Relaxed surfaces of V3Ru4Si (R-3m)

Miller indices refer to the conventional cell with roughly a = 4.2 Å, c = 20.9 Å. A slab's termination, or an adsorbate's site, needn't be the most stable one. Unless it was free, the lattice is the bulk crystal's, which may come from another functional.

A (0001) slab (16 Ru, 4 Si and 12 V atoms, net moment 0.7 μB), relaxed in r2SCAN:
32
Lattice="4.1816 0 0 0 7.2427 0 0 0 28.3758" pbc="T T F"
Si 0 0.046 7.588
Ru 0 4.883 8.332
Ru 2.091 1.139 8.364
V 0 2.437 8.775
V 2.091 6.028 8.779
Ru 2.091 3.566 9.936
Ru 0 0.063 10.065
V 0 4.817 10.602
V 2.091 1.237 10.707
Ru 2.091 6.029 11.62
Ru 0 2.431 11.659
V 2.091 3.641 12.449
V 0 7.227 12.525
Ru 2.091 1.206 13.343
Ru 0 4.832 13.341
Si 0 2.43 14.189
Si 2.091 6.02 14.187
Ru 0 0.002 15.033
Ru 2.091 3.617 15.035
V 2.091 1.223 15.851
V 0 4.809 15.927
Ru 2.091 6.019 16.717
Ru 0 2.421 16.756
V 0 7.213 17.669
V 2.091 3.632 17.774
Ru 2.091 1.144 18.311
Ru 0 4.884 18.439
V 0 2.422 19.597
V 2.091 6.013 19.601
Ru 0 0.068 20.012
Ru 2.091 3.567 20.044
Si 2.091 1.161 20.788

A (0001) slab (8 Ru, 2 Si and 6 V atoms, net moment 0.9 μB), relaxed in r2SCAN with the first 6 atoms held:
16
Lattice="4.1816 0 0 -2.0908 3.6213 0 0 0 27.4161" pbc="T T F"
Ru 0 2.414 11.594
Si 0 0 12.411
Ru 2.091 1.207 13.228
V 0 2.414 14.188
Ru 0 0 14.913
V 2.091 1.207 15.865
V 0 0 7.462
Ru 2.091 1.207 8.253
V 0 2.414 8.724
Ru 0 0 9.886
V 2.091 1.207 10.694
Ru 0 2.414 16.718
V 0 0 17.66
Ru 2.091 1.207 18.357
Si 0 2.414 19.31
Ru 0 0 19.865

A (11-20) slab (20 Ru, 5 Si and 15 V atoms, net moment 7 μB), relaxed in r2SCAN:
40
Lattice="7.2427 0 0 2.4142 6.9079 0 0 0 22.9231" pbc="T T F"
V 0 0 7.183
V 2.445 1.78 7.222
V 7.211 5.128 7.222
Si 4.828 3.454 7.271
Ru 4.86 0.89 7.373
Ru 7.24 2.573 7.427
Ru 2.416 4.335 7.427
Ru 4.797 6.018 7.373
V 3.621 0 9.24
V 6.018 1.729 9.311
V 3.639 5.179 9.311
Ru 1.218 0.895 9.359
Ru 3.621 2.607 9.446
Si 1.207 3.454 9.372
Ru 6.036 4.301 9.446
Ru 8.439 6.013 9.359
V 0 0 11.462
Ru 4.821 0.864 11.462
V 2.401 1.711 11.462
Ru 7.251 2.592 11.462
Si 4.828 3.454 11.462
Ru 2.406 4.316 11.462
V 7.256 5.197 11.462
Ru 4.836 6.044 11.462
Ru 3.621 2.607 13.477
Ru 6.036 4.301 13.477
Ru 1.218 0.895 13.564
V 6.018 1.729 13.612
Si 1.207 3.454 13.551
V 3.639 5.179 13.612
Ru 8.439 6.013 13.564
V 3.621 0 13.683
Ru 7.24 2.573 15.496
Ru 2.416 4.335 15.496
Ru 4.86 0.89 15.55
Ru 4.797 6.018 15.55
V 0 0 15.74
V 2.445 1.78 15.701
Si 4.828 3.454 15.652
V 7.211 5.128 15.701

A (01-18) slab (20 Ru, 5 Si and 15 V atoms, net moment 7.6 μB), relaxed in r2SCAN:
40
Lattice="4.1816 0 0 0 11.8733 0 0 0 23.131" pbc="T T F"
V 2.091 6.038 7.24
V 2.091 9.096 7.249
V 2.091 0.208 7.341
Si 2.091 3.083 7.323
Ru 0 1.644 7.526
Ru 0 4.531 7.502
Ru 0 7.58 7.462
Ru 0 10.555 7.488
V 0 6.091 9.332
V 0 3.081 9.44
V 0 9.092 9.378
Si 0 0.142 9.47
Ru 2.091 1.601 9.507
Ru 2.091 4.611 9.486
Ru 2.091 7.593 9.495
Ru 2.091 10.534 9.494
V 2.091 0.139 11.578
Ru 0 1.608 11.563
V 2.091 3.129 11.566
Ru 0 4.65 11.568
V 2.091 6.12 11.553
Ru 0 7.592 11.562
Si 2.091 9.066 11.566
Ru 0 10.54 11.569
Ru 2.091 1.648 13.645
Ru 2.091 4.657 13.625
Ru 2.091 7.598 13.637
Ru 2.091 10.538 13.636
V 0 3.177 13.691
Si 0 6.116 13.661
V 0 0.167 13.799
V 0 9.039 13.753
Ru 0 1.727 15.629
Ru 0 4.615 15.605
Ru 0 7.577 15.643
Ru 0 10.552 15.669
Si 2.091 3.175 15.808
V 2.091 6.05 15.79
V 2.091 0.22 15.891
V 2.091 9.035 15.882

A (01-15) slab (32 Ru, 8 Si and 24 V atoms, net moment 12.8 μB), relaxed in r2SCAN:
64
Lattice="4.1816 0 0 0 18.3464 0 0 0 25.4683" pbc="T T F"
V 0 18.236 7.278
Ru 0 8.084 7.831
Ru 2.091 16.916 7.78
V 0 15.329 7.929
V 2.091 6.278 7.968
Ru 0 4.671 8.486
Ru 2.091 13.931 8.523
Si 2.091 3.292 8.634
Si 0 12.511 8.66
V 2.091 0.575 9.13
Ru 0 1.862 9.103
V 0 9.818 9.221
Ru 2.091 11.162 9.179
V 0 6.809 9.733
Ru 2.091 8.284 9.687
Ru 0 17.391 9.751
V 2.091 15.936 9.904
Ru 2.091 5.324 10.356
Ru 0 14.485 10.423
V 0 3.888 10.646
V 2.091 13.023 10.732
Ru 2.091 2.446 11.061
Ru 0 11.645 11.15
Si 0 1.008 11.384
Si 2.091 10.186 11.409
Ru 0 8.769 11.712
Ru 2.091 17.927 11.714
V 2.091 7.343 11.944
V 0 16.492 12.033
Ru 0 5.881 12.33
Ru 2.091 15.046 12.405
V 2.091 4.418 12.684
V 0 13.571 12.784
Ru 0 2.942 13.064
Ru 2.091 12.107 13.138
V 2.091 1.496 13.435
V 0 10.646 13.524
Ru 0 0.062 13.754
Ru 2.091 9.22 13.757
Si 0 7.803 14.06
Si 2.091 16.981 14.085
Ru 2.091 6.344 14.318
Ru 0 15.543 14.407
V 0 4.966 14.736
V 2.091 14.1 14.823
Ru 2.091 3.504 15.045
Ru 0 12.665 15.113
V 0 2.053 15.564
Ru 2.091 0.598 15.717
V 2.091 11.18 15.735
Ru 0 9.704 15.781
V 2.091 8.171 16.248
Ru 0 6.827 16.29
V 0 17.414 16.338
Ru 2.091 16.127 16.365
Si 2.091 5.477 16.808
Si 0 14.697 16.834
Ru 0 4.058 16.946
Ru 2.091 13.318 16.982
V 2.091 2.66 17.54
V 0 11.711 17.5
Ru 2.091 9.905 17.637
Ru 0 1.073 17.688
V 2.091 18.099 18.19

A (10-11) slab (24 Ru, 6 Si and 18 V atoms, net moment 7.6 μB), relaxed in r2SCAN:
48
Lattice="7.3176 0 0 2.3895 8.0145 0 0 0 25.2618" pbc="T T F"
Si 4.875 5.088 7.524
Ru 1.185 1.818 7.931
Ru 2.49 5.799 7.935
V 6.147 2.639 8.073
V 7.306 6.448 8.077
Ru 3.749 3.29 8.772
Ru 4.91 7.223 8.751
V 7.255 0.019 8.86
V 1.244 3.98 8.927
Ru 4.93 0.71 9.539
Ru 6.165 4.712 9.607
V 2.48 1.432 9.808
V 3.678 5.459 9.92
Ru 7.319 2.181 10.414
Ru 8.517 6.19 10.406
Si 4.88 2.898 10.871
Si 6.065 6.933 10.857
Ru 2.419 3.627 11.306
Ru 3.594 7.671 11.256
V 6.072 0.369 11.662
V 7.338 4.367 11.769
Ru 3.641 1.105 12.207
Ru 4.854 5.088 12.211
V 1.195 1.826 12.631
V 2.389 5.833 12.631
Ru 6.066 2.546 13.055
Ru 7.242 6.577 13.051
V 4.759 7.298 13.492
V 3.635 3.282 13.6
Ru 7.288 0.024 13.956
Ru 8.503 3.995 14.006
Si 4.827 0.753 14.391
Si 6.031 4.732 14.405
Ru 2.389 1.47 14.848
Ru 3.579 5.476 14.856
V 8.418 6.207 15.342
V 7.227 2.219 15.454
Ru 4.777 2.941 15.722
Ru 5.931 6.954 15.655
V 3.535 7.685 16.335
V 2.452 3.632 16.402
Ru 5.958 0.361 16.489
Ru 7.187 4.443 16.51
V 3.56 1.012 17.189
V 4.791 5.217 17.185
Ru 1.204 1.833 17.331
Ru 2.289 5.866 17.327
Si 7.222 6.578 17.738

A (01-12) slab (12 Ru, 3 Si and 9 V atoms, net moment 4.9 μB), relaxed in r2SCAN:
24
Lattice="4.1816 0 0 0 7.3176 0 0 0 24.7828" pbc="T T F"
V 0 4.731 7.33
Ru 2.091 3.728 8.33
Ru 0 7.241 8.289
V 2.091 6.112 8.79
Si 0 2.443 8.963
Ru 2.091 1.312 9.925
Ru 0 4.917 9.881
V 0 0.089 10.586
V 2.091 3.7 10.707
Ru 2.091 6.167 11.481
Ru 0 2.484 11.572
Si 2.091 1.269 12.391
V 0 4.928 12.391
Ru 0 0.054 13.21
Ru 2.091 3.689 13.302
V 2.091 6.157 14.076
V 0 2.449 14.197
Ru 2.091 1.227 14.857
Ru 0 4.939 14.902
Si 0 0.096 15.82
V 2.091 3.744 15.993
Ru 0 2.616 16.494
Ru 2.091 6.128 16.453
V 0 5.125 17.453

A (10-10) slab (36 Ru, 9 Si and 27 V atoms, net moment 10.7 μB), relaxed in r2SCAN:
72
Lattice="4.1816 0 0 0 20.7238 0 0 0 24.2169" pbc="T T F"
V 0 0.122 7.203
V 0 5.275 7.272
V 0 15.709 7.374
Ru 0 2.617 7.484
Ru 0 7.926 7.5
Si 0 10.455 7.476
Ru 0 12.938 7.503
Ru 0 18.291 7.551
V 2.091 1.83 8.334
V 2.091 6.955 8.321
V 2.091 12.073 8.331
Ru 2.091 20.109 8.344
Si 2.091 17.338 8.376
Ru 2.091 4.482 8.515
Ru 2.091 14.838 8.46
Ru 2.091 9.656 8.619
V 0 8.662 9.639
V 0 13.813 9.624
V 0 18.996 9.649
Ru 0 0.922 9.714
Si 0 3.504 9.69
Ru 0 6.071 9.717
Ru 0 11.254 9.835
Ru 0 16.414 9.789
V 2.091 20.668 10.761
Ru 2.091 2.611 10.882
V 2.091 5.194 10.877
Ru 2.091 7.786 10.875
Si 2.091 10.378 10.94
Ru 2.091 12.953 10.907
V 2.091 15.533 10.85
Ru 2.091 18.127 10.921
V 0 1.692 12.038
Ru 0 4.303 12.072
V 0 6.908 12.108
Ru 0 9.513 12.145
Ru 0 14.683 12.112
Si 0 17.27 12.108
Ru 0 19.857 12.105
V 0 12.123 12.178
Ru 2.091 0.863 13.31
Si 2.091 3.438 13.277
Ru 2.091 6.03 13.342
V 2.091 8.622 13.34
Ru 2.091 11.205 13.335
Ru 2.091 16.413 13.296
V 2.091 19.006 13.367
V 2.091 13.871 13.456
Ru 0 2.562 14.382
Ru 0 18.125 14.428
Ru 0 7.745 14.5
Si 0 10.312 14.527
Ru 0 12.894 14.503
V 0 0.003 14.592
V 0 5.154 14.578
V 0 15.543 14.568
Ru 2.091 4.159 15.598
Ru 2.091 9.334 15.702
Si 2.091 17.201 15.841
Ru 2.091 19.701 15.756
V 2.091 1.743 15.886
V 2.091 6.861 15.896
V 2.091 11.986 15.882
Ru 2.091 14.43 15.873
Ru 0 0.878 16.714
Si 0 3.361 16.741
Ru 0 5.89 16.717
Ru 0 11.199 16.733
Ru 0 16.249 16.666
V 0 18.831 16.843
V 0 8.541 16.945
V 0 13.693 17.014

A (1 0 -1 16) slab (36 Ru, 9 Si and 27 V atoms, net moment 10.7 μB), relaxed in r2SCAN:
72
Lattice="4.1816 0 0 0 20.512 0 0 0 24.4826" pbc="T T F"
V 0 5.056 7.279
V 0 20.394 7.422
Ru 0 7.732 7.516
Si 0 10.207 7.466
V 0 15.266 7.495
Ru 0 2.549 7.624
Ru 0 12.673 7.636
Ru 0 17.988 7.646
V 2.091 8.604 8.291
V 2.091 3.396 8.416
Si 2.091 13.659 8.435
Ru 2.091 5.842 8.648
Ru 2.091 10.933 8.595
Ru 2.091 16.158 8.633
V 2.091 18.735 8.558
Ru 2.091 0.726 8.682
V 0 6.836 9.641
V 0 12.03 9.735
V 0 1.669 9.792
Ru 0 4.238 9.876
Ru 0 9.388 9.857
Ru 0 14.558 9.872
Si 0 17.107 9.864
Ru 0 19.654 9.915
V 2.091 10.313 10.94
Ru 2.091 2.581 11.031
V 2.091 5.126 11
Ru 2.091 7.701 10.975
Ru 2.091 12.843 11.004
V 2.091 15.414 10.971
Si 2.091 0.013 11.066
Ru 2.091 17.976 11.065
Si 0 3.436 12.241
Ru 0 6.002 12.196
V 0 8.535 12.21
Ru 0 11.109 12.241
V 0 13.692 12.241
Ru 0 16.276 12.241
Ru 0 0.871 12.286
V 0 18.849 12.273
Si 2.091 6.859 13.417
Ru 2.091 9.409 13.418
V 2.091 1.747 13.483
Ru 2.091 4.292 13.452
V 2.091 11.97 13.512
Ru 2.091 14.542 13.479
V 2.091 17.072 13.543
Ru 2.091 19.684 13.507
Ru 0 2.635 14.606
Ru 0 7.731 14.567
Si 0 10.278 14.618
Ru 0 12.827 14.61
Ru 0 17.997 14.625
V 0 5.204 14.691
V 0 15.354 14.747
V 0 0.036 14.841
Ru 2.091 1.031 15.835
Ru 2.091 6.147 15.801
Ru 2.091 11.227 15.849
V 2.091 8.65 15.925
Ru 2.091 16.452 15.887
Si 2.091 13.726 16.047
V 2.091 3.477 16.066
V 2.091 18.781 16.192
Ru 0 9.397 16.836
Ru 0 14.712 16.846
Ru 0 4.323 16.858
V 0 12.119 16.987
Si 0 17.178 17.017
Ru 0 19.653 16.967
V 0 6.991 17.061
V 0 1.817 17.204

A (12-38) slab (36 Ru, 9 Si and 27 V atoms, net moment 10.5 μB), relaxed in r2SCAN:
72
Lattice="8.4281 0 0 -4.1493 10.2558 0 0 0 24.3239" pbc="T T F"
V 6.529 1.646 7.343
V 2.258 6.807 7.28
V 2.112 1.607 7.367
Ru 2.264 4.301 7.528
Si -2.02 6.738 7.462
Ru 6.396 4.279 7.552
Ru -1.94 9.238 7.595
Ru 2.234 9.379 7.564
V 0.144 10.223 8.348
V 0.069 5.122 8.356
V 4.368 5.118 8.389
Ru 4.34 2.37 8.509
Ru 0.177 7.494 8.465
Si -4.053 10.216 8.461
Ru 0.07 2.48 8.564
Ru 4.302 7.556 8.62
V 2.208 3.445 9.635
V -1.972 8.546 9.717
V 2.254 8.588 9.683
Ru 2.175 0.862 9.795
Ru 6.43 0.868 9.829
Si 6.411 3.423 9.766
Ru -1.989 5.97 9.847
Ru 2.249 5.983 9.807
V 0.094 1.729 10.935
V 4.322 1.783 10.875
Ru 0.107 4.29 10.923
V 0.137 6.912 10.864
Ru 0.173 9.46 10.945
Ru 4.335 4.307 10.964
Si 4.348 6.863 10.958
Ru 4.361 9.409 10.956
Ru 2.229 2.624 12.141
V 2.22 5.186 12.117
V 2.204 0.039 12.162
Si 6.418 0.039 12.162
Ru 6.423 2.598 12.152
V -1.961 5.148 12.207
Ru -1.97 7.71 12.183
Ru 2.264 7.736 12.172
Ru 0.086 0.875 13.379
Ru 4.326 0.926 13.368
Si 4.339 3.471 13.366
Ru 0.152 6.045 13.401
Ru 4.352 6.028 13.36
V 0.165 8.605 13.388
V 4.365 8.552 13.449
V 0.122 3.422 13.46
Ru 2.248 4.365 14.477
Ru 6.439 4.351 14.517
Ru -1.916 9.472 14.529
Ru 2.257 9.466 14.495
V 6.433 1.747 14.641
V 2.231 1.788 14.606
Si 2.276 6.911 14.558
V -1.949 6.889 14.689
Ru 4.385 2.778 15.704
Ru 0.189 7.854 15.76
Ru 4.347 7.964 15.815
Si 4.312 0.118 15.863
Ru 0.082 2.841 15.859
V 4.32 5.216 15.935
V 0.115 0.111 15.976
V 0.19 5.213 15.968
Ru 2.199 1.096 16.729
Ru 6.453 0.955 16.76
Ru -2.005 6.033 16.795
Ru 2.291 6.056 16.772
Si 2.279 3.597 16.862
V 6.429 3.528 17.044
V -1.853 8.728 16.957
V 2.158 8.688 16.981

A (02-21) slab (48 Ru, 12 Si and 36 V atoms, net moment 19.7 μB), relaxed in r2SCAN:
96
Lattice="8.3631 0 0 -2.0908 13.8685 0 0 0 25.3828" pbc="T T F"
V 0.005 0.171 7.281
Ru 4.181 2.593 7.727
V -0.002 5.269 7.735
Ru 0.001 2.565 7.753
V 4.182 5.228 7.771
Ru 0.001 7.923 8.16
Ru 4.18 7.899 8.16
Si 0.005 10.447 8.345
Si 4.176 10.438 8.337
Ru 4.23 12.957 8.548
V 2.129 1.714 8.569
V 6.236 1.716 8.57
Ru -0.045 12.959 8.557
Ru 2.093 4.275 8.94
Ru 6.269 4.275 8.94
V 2.087 6.823 8.891
V 6.276 6.826 8.89
V 2.092 11.917 9.331
V 6.272 11.929 9.311
Ru 2.092 9.502 9.417
Ru 6.271 9.507 9.417
Ru 4.183 0.673 9.788
Ru 0 0.752 9.821
Si 0 3.272 10.029
Si 4.181 3.251 10.007
Ru 0 5.811 10.221
Ru 4.182 5.823 10.235
V 4.183 8.417 10.35
V -0.001 8.414 10.351
Ru 0.006 10.983 10.784
Ru 4.176 10.983 10.775
V -0.01 13.537 10.798
V 4.193 13.542 10.783
Ru 2.09 2.279 11.152
Ru 6.273 2.281 11.151
V 2.094 4.871 11.323
V 6.269 4.871 11.323
Ru 2.089 7.435 11.523
Ru 6.274 7.437 11.522
Si 2.087 10.005 11.792
Si 6.276 10.009 11.788
Ru 2.088 12.58 11.993
Ru 6.276 12.583 11.999
V 0 1.286 12.222
V 4.182 1.282 12.17
Ru 4.182 3.882 12.448
Ru -0.001 3.884 12.454
V -0.001 6.462 12.689
V 4.182 6.461 12.694
Ru -0.001 9.041 12.935
Ru 4.182 9.039 12.929
V 0 11.64 13.213
V 4.182 11.637 13.16
Ru 2.094 0.343 13.39
Ru 6.269 0.34 13.384
Si 2.094 2.917 13.59
Si 6.268 2.914 13.595
Ru 2.092 5.488 13.859
Ru 6.271 5.486 13.861
V 2.087 8.052 14.06
V 6.276 8.052 14.06
Ru 2.092 10.644 14.231
Ru 6.271 10.642 14.232
Ru 0.006 1.94 14.608
Ru 4.175 1.94 14.598
V 6.261 13.25 14.6
V 2.101 13.254 14.585
V -0.001 4.506 15.033
V 4.183 4.509 15.031
Ru 0 7.1 15.148
Ru 4.182 7.111 15.162
Si 0.001 9.672 15.376
Si 4.182 9.651 15.354
Ru -0.002 12.249 15.595
Ru 4.181 12.171 15.562
Ru 2.089 3.42 15.966
Ru 6.274 3.416 15.966
V 2.09 1.006 16.052
V 6.272 0.994 16.071
Ru 2.089 8.647 16.442
Ru 6.275 8.648 16.443
V 2.095 6.1 16.491
V 6.269 6.097 16.493
V 2.053 11.209 16.813
V 6.308 11.207 16.813
Ru 2.136 13.833 16.826
Ru 6.224 13.834 16.835
Si 0.005 2.485 17.046
Si 4.176 2.476 17.038
Ru 0.001 5.024 17.222
Ru 4.18 5 17.223
V -0.001 7.694 17.611
V 4.183 7.654 17.648
Ru 4.18 10.358 17.63
Ru 0 10.33 17.656
V 4.176 12.751 18.102

A (1 0 -1 10) slab (24 Ru, 6 Si and 18 V atoms, net moment 7.9 μB), relaxed in r2SCAN:
48
Lattice="4.1816 0 0 0 13.908 0 0 0 25.2653" pbc="T T F"
V 0 7.527 7.318
Ru 0 10.146 7.873
Ru 2.091 3.24 7.968
V 2.091 5.6 8.059
Si 0 12.623 8.234
Ru 2.091 8.119 8.565
Ru 0 1.137 8.789
V 2.091 10.888 8.782
V 0 3.764 8.99
Ru 2.091 13.175 9.478
Ru 0 6.295 9.555
V 0 8.913 9.821
Si 2.091 1.884 9.946
Ru 0 11.423 10.445
Ru 2.091 4.488 10.462
V 0 0.144 10.775
V 2.091 6.997 10.796
Ru 2.091 9.548 11.221
Ru 0 2.658 11.344
V 2.091 12.12 11.666
Si 0 5.134 11.785
Ru 2.091 0.728 12.169
Ru 0 7.656 12.177
V 2.091 3.275 12.645
V 0 10.162 12.62
Ru 2.091 5.78 13.088
Ru 0 12.708 13.096
Si 2.091 8.303 13.48
V 0 1.316 13.599
Ru 2.091 10.779 13.922
Ru 0 3.889 14.044
V 0 6.439 14.469
V 2.091 13.293 14.49
Ru 2.091 2.013 14.82
Ru 0 8.948 14.803
Si 0 11.553 15.319
V 2.091 4.523 15.444
Ru 2.091 7.141 15.71
Ru 0 0.261 15.787
V 2.091 9.672 16.276
V 0 2.549 16.484
Ru 2.091 12.299 16.476
Ru 0 5.317 16.701
Si 2.091 0.814 17.031
V 0 7.837 17.206
Ru 0 10.196 17.297
Ru 2.091 3.29 17.392
V 2.091 5.909 17.948

A (11-23) slab (48 Ru, 12 Si and 36 V atoms, net moment 17.4 μB), relaxed in r2SCAN:
96
Lattice="7.3176 0 0 2.3895 14.2869 0 0 0 26.5668" pbc="T T F"
V 2.481 14.062 7.301
Ru 1.272 2.116 7.759
V 2.54 4.328 7.807
Ru 2.496 9.381 7.758
V 3.698 11.476 7.752
Ru 3.676 6.672 8.23
Ru 4.808 13.772 8.206
Si 3.692 1.731 8.288
Si 4.91 8.93 8.291
V 7.224 13.481 8.642
Ru 4.877 3.999 8.713
V 6.029 6.349 8.728
Ru 6.065 11.166 8.703
Ru 6.046 1.351 9.047
V 7.318 3.681 9.02
V 8.501 10.826 9.01
Ru 7.253 8.514 9.108
Ru 1.203 5.797 9.508
Ru 2.408 12.95 9.557
V 1.253 0.985 9.73
V 2.437 8.101 9.701
Ru 2.439 3.207 10.119
Ru 3.624 10.348 10.119
Si 3.64 5.47 10.299
Si 4.852 12.607 10.32
Ru 3.666 0.591 10.611
Ru 4.85 7.726 10.602
V 6.08 9.983 10.749
V 4.883 2.836 10.763
Ru 6.102 5.109 11.014
Ru 7.312 12.255 11.018
V 6.142 0.226 11.22
V 7.334 7.358 11.216
Ru 7.359 2.47 11.508
Ru 8.562 9.608 11.513
V 1.218 4.725 11.711
V 2.41 11.831 11.769
Ru 2.465 6.932 12.06
Ru 3.656 14.065 12.067
Si 2.444 2.015 12.307
Si 3.647 9.163 12.31
Ru 3.648 4.272 12.534
Ru 4.844 11.41 12.545
V 4.923 6.473 12.805
V 6.115 13.611 12.802
Ru 4.874 1.61 13.036
Ru 6.062 8.752 13.032
V 6.122 3.88 13.292
V 7.318 11.006 13.275
Ru 7.378 6.135 13.534
Ru 8.566 13.276 13.531
V 7.326 1.275 13.764
V 8.517 8.414 13.762
Ru 1.279 3.476 14.021
Ru 2.475 10.614 14.032
Si 2.476 5.724 14.257
Si 3.678 12.871 14.26
Ru 2.467 0.821 14.5
Ru 3.658 7.954 14.507
V 3.712 3.055 14.798
V 4.904 10.161 14.856
Ru 4.879 5.278 15.054
Ru 6.081 12.416 15.059
V 4.909 0.373 15.347
V 6.106 7.529 15.351
Ru 6.129 2.631 15.548
Ru 7.339 9.778 15.553
V 7.36 4.903 15.817
V 8.558 12.05 15.804
Ru 0.068 0.008 15.955
Ru 1.273 7.16 15.965
Si 1.271 2.279 16.246
Si 2.483 9.416 16.268
Ru 2.499 4.538 16.447
Ru 3.683 11.679 16.448
V 4.87 13.902 16.837
V 3.686 6.786 16.866
Ru 3.715 1.936 17.01
Ru 4.92 9.089 17.059
Ru 6.187 6.372 17.458
V 6.122 11.205 17.547
Ru 7.395 13.535 17.52
V 4.94 4.06 17.557
V 7.411 8.538 17.838
V 6.217 1.405 17.925
Ru 7.376 3.721 17.864
Ru 8.564 10.887 17.853
Si 1.213 5.956 18.276
Ru 2.447 8.215 18.337
Si 2.431 13.155 18.279
Ru 1.315 1.115 18.361
V 2.425 3.41 18.815
Ru 3.627 5.505 18.809
V 3.583 10.558 18.76
Ru 4.851 12.771 18.807
V 3.642 0.824 19.266

A (11-26) slab (24 Ru, 6 Si and 18 V atoms, net moment 8.7 μB), relaxed in r2SCAN:
48
Lattice="7.2427 0 0 2.4142 8.075 0 0 0 25.2399" pbc="T T F"
V 7.382 4.454 7.313
Ru 3.583 1.117 7.935
Ru 4.849 5.207 7.885
V 2.473 5.939 8.068
Si 1.268 1.82 8.232
Ru 7.387 6.61 8.645
Ru 6.227 2.575 8.706
V 3.643 3.299 8.849
V 4.839 7.442 8.903
Ru 1.359 4.08 9.524
Ru 0.105 0.021 9.604
V 6.065 4.809 9.8
Si 4.899 0.777 9.92
Ru 3.662 5.567 10.41
Ru 2.46 1.522 10.462
V 7.275 2.257 10.8
V 8.425 6.339 10.786
Ru 4.812 2.986 11.245
Ru 6.039 7.068 11.296
V 2.42 3.748 11.724
Si 3.637 7.767 11.727
Ru 6.038 0.436 12.177
Ru 7.23 4.506 12.159
V 4.82 5.226 12.59
V 3.63 1.18 12.65
Ru 1.22 1.9 13.081
Ru 2.411 5.97 13.063
V 6.03 2.657 13.516
Si 7.227 6.714 13.513
Ru 4.825 7.413 13.943
Ru 3.638 3.42 13.994
V 8.418 4.148 14.44
V 0.024 0.066 14.454
Ru 4.787 0.838 14.83
Ru 5.989 4.884 14.778
Si 3.551 5.629 15.32
V 2.384 1.597 15.44
Ru 8.344 6.385 15.636
Ru 7.09 2.326 15.716
V 6.025 7.039 16.337
V 4.807 3.106 16.391
Ru 2.223 3.83 16.533
Ru 3.477 7.871 16.595
Si 7.182 4.585 17.008
V 5.977 0.466 17.172
Ru 4.866 5.289 17.305
Ru 3.601 1.198 17.355
V 1.068 1.952 17.927
